Relaxed structures: Pd8In2Bi

In Pd8In2Bi, one In atom in 6 was replaced by Zn, Cd or Sn. All runs used one cell of 33 atoms, in which the atoms and the lattice relaxed.

Pd8In2Bi (Cmmm), relaxed in r2SCAN:
{"group": "Cmmm", "cell": {"a": 5.696, "b": 5.701, "c": 11.656}, "sites": [["Bi", "2a", 0, 0, 0], ["In", "4l", 0, 0.5, 0.3312], ["Pd", "4f", 0.25, 0.25, 0.5], ["Pd", "4k", 0, 0, 0.3301], ["Pd", "8m", 0.25, 0.25, 0.1614]]}

Pd8In2Bi (Cmmm), relaxed in PBEsol:
{"group": "Cmmm", "cell": {"a": 5.644, "b": 5.647, "c": 11.613}, "sites": [["Bi", "2a", 0, 0, 0], ["In", "4l", 0, 0.5, 0.3312], ["Pd", "4f", 0.25, 0.25, 0.5], ["Pd", "4k", 0, 0, 0.3304], ["Pd", "8m", 0.25, 0.25, 0.1615]]}

Pd8In2Bi (Cmmm), relaxed in HSE06:
{"group": "Cmmm", "cell": {"a": 5.71, "b": 5.718, "c": 11.572}, "sites": [["Bi", "2a", 0, 0, 0], ["In", "4l", 0, 0.5, 0.3311], ["Pd", "4f", 0.25, 0.25, 0.5], ["Pd", "4k", 0, 0, 0.3284], ["Pd", "8m", 0.25, 0.25, 0.1586]]}

Zn substituting for In in Pd8In2Bi (Cmmm), 1 in 6, relaxed in r2SCAN:
{"group": "Cmm2", "cell": {"a": 5.682, "b": 17.031, "c": 11.618}, "sites": [["Bi", "2a", 0, 0, 0.0025], ["Bi", "4e", 0, 0.3346, 0.0011], ["In", "2b", 0, 0.5, 0.6679], ["In", "4e", 0, 0.1661, 0.6672], ["In", "4e", 0, 0.1668, 0.3304], ["Pd", "2a", 0, 0, 0.3304], ["Pd", "2a", 0, 0, 0.6686], ["Pd", "4c", 0.25, 0.25, 0.1613], ["Pd", "4c", 0.25, 0.25, 0.4993], ["Pd", "4c", 0.25, 0.25, 0.839], ["Pd", "4e", 0, 0.3337, 0.6694], ["Pd", "4e", 0, 0.3345, 0.33], ["Pd", "8f", 0.2461, 0.4182, 0.1653], ["Pd", "8f", 0.2471, 0.4177, 0.4967], ["Pd", "8f", 0.2493, 0.0831, 0.8387], ["Zn", "2b", 0, 0.5, 0.3319]]}

Zn substituting for In in Pd8In2Bi (Cmmm), 1 in 6, relaxed in PBEsol:
{"group": "Cmm2", "cell": {"a": 5.616, "b": 16.84, "c": 11.626}, "sites": [["Bi", "2a", 0, 0, 0.0022], ["Bi", "4e", 0, 0.3345, 0.001], ["In", "2b", 0, 0.5, 0.6679], ["In", "4e", 0, 0.1661, 0.6671], ["In", "4e", 0, 0.1669, 0.3308], ["Pd", "2a", 0, 0, 0.3307], ["Pd", "2a", 0, 0, 0.6685], ["Pd", "4c", 0.25, 0.25, 0.1617], ["Pd", "4c", 0.25, 0.25, 0.4991], ["Pd", "4c", 0.25, 0.25, 0.8387], ["Pd", "4e", 0, 0.3337, 0.6691], ["Pd", "4e", 0, 0.3349, 0.3303], ["Pd", "8f", 0.2463, 0.4182, 0.1655], ["Pd", "8f", 0.2473, 0.4178, 0.4968], ["Pd", "8f", 0.2493, 0.0832, 0.8385], ["Zn", "2b", 0, 0.5, 0.3321]]}

Zn substituting for In in Pd8In2Bi (Cmmm), 1 in 6, relaxed in HSE06:
{"group": "Cmm2", "cell": {"a": 5.704, "b": 17.092, "c": 11.523}, "sites": [["Bi", "2a", 0, 0, 0.0025], ["Bi", "4e", 0, 0.3346, 0.0011], ["In", "2b", 0, 0.5, 0.6677], ["In", "4e", 0, 0.1661, 0.6675], ["In", "4e", 0, 0.1665, 0.3303], ["Pd", "2a", 0, 0, 0.3288], ["Pd", "2a", 0, 0, 0.6703], ["Pd", "4c", 0.25, 0.25, 0.1585], ["Pd", "4c", 0.25, 0.25, 0.4994], ["Pd", "4c", 0.25, 0.25, 0.842], ["Pd", "4e", 0, 0.3336, 0.6712], ["Pd", "4e", 0, 0.3341, 0.3284], ["Pd", "8f", 0.2467, 0.4179, 0.1621], ["Pd", "8f", 0.2475, 0.4175, 0.4971], ["Pd", "8f", 0.2493, 0.0831, 0.8413], ["Zn", "2b", 0, 0.5, 0.3317]]}

Cd substituting for In in Pd8In2Bi (Cmmm), 1 in 6, relaxed in r2SCAN:
{"group": "Cmm2", "cell": {"a": 5.696, "b": 17.076, "c": 11.666}, "sites": [["Bi", "2a", 0, 0, 0], ["Bi", "4e", 0, 0.3336, 0.0001], ["Cd", "2b", 0, 0.5, 0.3317], ["In", "2b", 0, 0.5, 0.668], ["In", "4e", 0, 0.1658, 0.3308], ["In", "4e", 0, 0.1668, 0.6691], ["Pd", "2a", 0, 0, 0.3301], ["Pd", "2a", 0, 0, 0.6703], ["Pd", "4c", 0.25, 0.25, 0.1611], ["Pd", "4c", 0.25, 0.25, 0.4997], ["Pd", "4c", 0.25, 0.25, 0.839], ["Pd", "4e", 0, 0.3327, 0.3298], ["Pd", "4e", 0, 0.3331, 0.6701], ["Pd", "8f", 0.2492, 0.0837, 0.5009], ["Pd", "8f", 0.2498, 0.4168, 0.8384], ["Pd", "8f", 0.2499, 0.0834, 0.1608]]}

Cd substituting for In in Pd8In2Bi (Cmmm), 1 in 6, relaxed in PBEsol:
{"group": "Cmm2", "cell": {"a": 5.632, "b": 16.89, "c": 11.661}, "sites": [["Bi", "2a", 0, 0, 0.0001], ["Bi", "4e", 0, 0.3337, 0.0001], ["Cd", "2b", 0, 0.5, 0.3318], ["In", "2b", 0, 0.5, 0.668], ["In", "4e", 0, 0.1659, 0.3309], ["In", "4e", 0, 0.1668, 0.6689], ["Pd", "2a", 0, 0, 0.3303], ["Pd", "2a", 0, 0, 0.67], ["Pd", "4c", 0.25, 0.25, 0.1613], ["Pd", "4c", 0.25, 0.25, 0.4997], ["Pd", "4c", 0.25, 0.25, 0.8387], ["Pd", "4e", 0, 0.3328, 0.33], ["Pd", "4e", 0, 0.3332, 0.6699], ["Pd", "8f", 0.2495, 0.0836, 0.5006], ["Pd", "8f", 0.2498, 0.4167, 0.1613], ["Pd", "8f", 0.2499, 0.4168, 0.8383]]}

Cd substituting for In in Pd8In2Bi (Cmmm), 1 in 6, relaxed in HSE06:
{"group": "Cmm2", "cell": {"a": 5.715, "b": 17.131, "c": 11.576}, "sites": [["Bi", "2a", 0, 0, 0], ["Bi", "4e", 0, 0.3336, 0.0001], ["Cd", "2b", 0, 0.5, 0.3311], ["In", "2b", 0, 0.5, 0.6679], ["In", "4e", 0, 0.1656, 0.3307], ["In", "4e", 0, 0.1668, 0.6693], ["Pd", "2a", 0, 0, 0.3284], ["Pd", "2a", 0, 0, 0.672], ["Pd", "4c", 0.25, 0.25, 0.1582], ["Pd", "4c", 0.25, 0.25, 0.4998], ["Pd", "4c", 0.25, 0.25, 0.8418], ["Pd", "4e", 0, 0.3324, 0.3281], ["Pd", "4e", 0, 0.3331, 0.672], ["Pd", "8f", 0.2491, 0.0839, 0.5012], ["Pd", "8f", 0.2496, 0.0835, 0.1578], ["Pd", "8f", 0.2498, 0.4168, 0.8412]]}

Sn substituting for In in Pd8In2Bi (Cmmm), 1 in 6, relaxed in r2SCAN:
{"group": "Cmm2", "cell": {"a": 5.701, "b": 17.114, "c": 11.638}, "sites": [["Bi", "2a", 0, 0, 0], ["Bi", "4e", 0, 0.3333, 0.9999], ["In", "2b", 0, 0.5, 0.6698], ["In", "4e", 0, 0.1666, 0.6687], ["In", "4e", 0, 0.1677, 0.3315], ["Pd", "2a", 0, 0, 0.3304], ["Pd", "2a", 0, 0, 0.6691], ["Pd", "4c", 0.25, 0.25, 0.1613], ["Pd", "4c", 0.25, 0.25, 0.5003], ["Pd", "4c", 0.25, 0.25, 0.838], ["Pd", "4e", 0, 0.3335, 0.3305], ["Pd", "4e", 0, 0.3337, 0.6692], ["Pd", "8f", 0.2497, 0.417, 0.4991], ["Pd", "8f", 0.2498, 0.0834, 0.8386], ["Pd", "8f", 0.2499, 0.4168, 0.1623], ["Sn", "2b", 0, 0.5, 0.332]]}

Sn substituting for In in Pd8In2Bi (Cmmm), 1 in 6, relaxed in PBEsol:
{"group": "Cmm2", "cell": {"a": 5.653, "b": 16.967, "c": 11.58}, "sites": [["Bi", "2a", 0, 0, 0.9999], ["Bi", "4e", 0, 0.3333, 0.9999], ["In", "2b", 0, 0.5, 0.6698], ["In", "4e", 0, 0.1666, 0.6688], ["In", "4e", 0, 0.1675, 0.3314], ["Pd", "2a", 0, 0, 0.3306], ["Pd", "2a", 0, 0, 0.6689], ["Pd", "4c", 0.25, 0.25, 0.1613], ["Pd", "4c", 0.25, 0.25, 0.5003], ["Pd", "4c", 0.25, 0.25, 0.8381], ["Pd", "4e", 0, 0.3335, 0.3307], ["Pd", "4e", 0, 0.3336, 0.669], ["Pd", "8f", 0.2497, 0.4169, 0.4992], ["Pd", "8f", 0.2498, 0.0834, 0.8386], ["Pd", "8f", 0.25, 0.0832, 0.1622], ["Sn", "2b", 0, 0.5, 0.3317]]}

Sn substituting for In in Pd8In2Bi (Cmmm), 1 in 6, relaxed in HSE06:
{"group": "Cmm2", "cell": {"a": 5.706, "b": 17.133, "c": 11.584}, "sites": [["Bi", "2a", 0, 0, 0.0001], ["Bi", "4e", 0, 0.3334, 0.9999], ["In", "2b", 0, 0.5, 0.67], ["In", "4e", 0, 0.1666, 0.6688], ["In", "4e", 0, 0.1678, 0.3313], ["Pd", "2a", 0, 0, 0.3287], ["Pd", "2a", 0, 0, 0.6706], ["Pd", "4c", 0.25, 0.25, 0.1585], ["Pd", "4c", 0.25, 0.25, 0.5001], ["Pd", "4c", 0.25, 0.25, 0.8409], ["Pd", "4e", 0, 0.3337, 0.6708], ["Pd", "4e", 0, 0.3338, 0.3286], ["Pd", "8f", 0.2496, 0.417, 0.4989], ["Pd", "8f", 0.2496, 0.417, 0.1597], ["Pd", "8f", 0.2497, 0.0834, 0.8414], ["Sn", "2b", 0, 0.5, 0.3327]]}
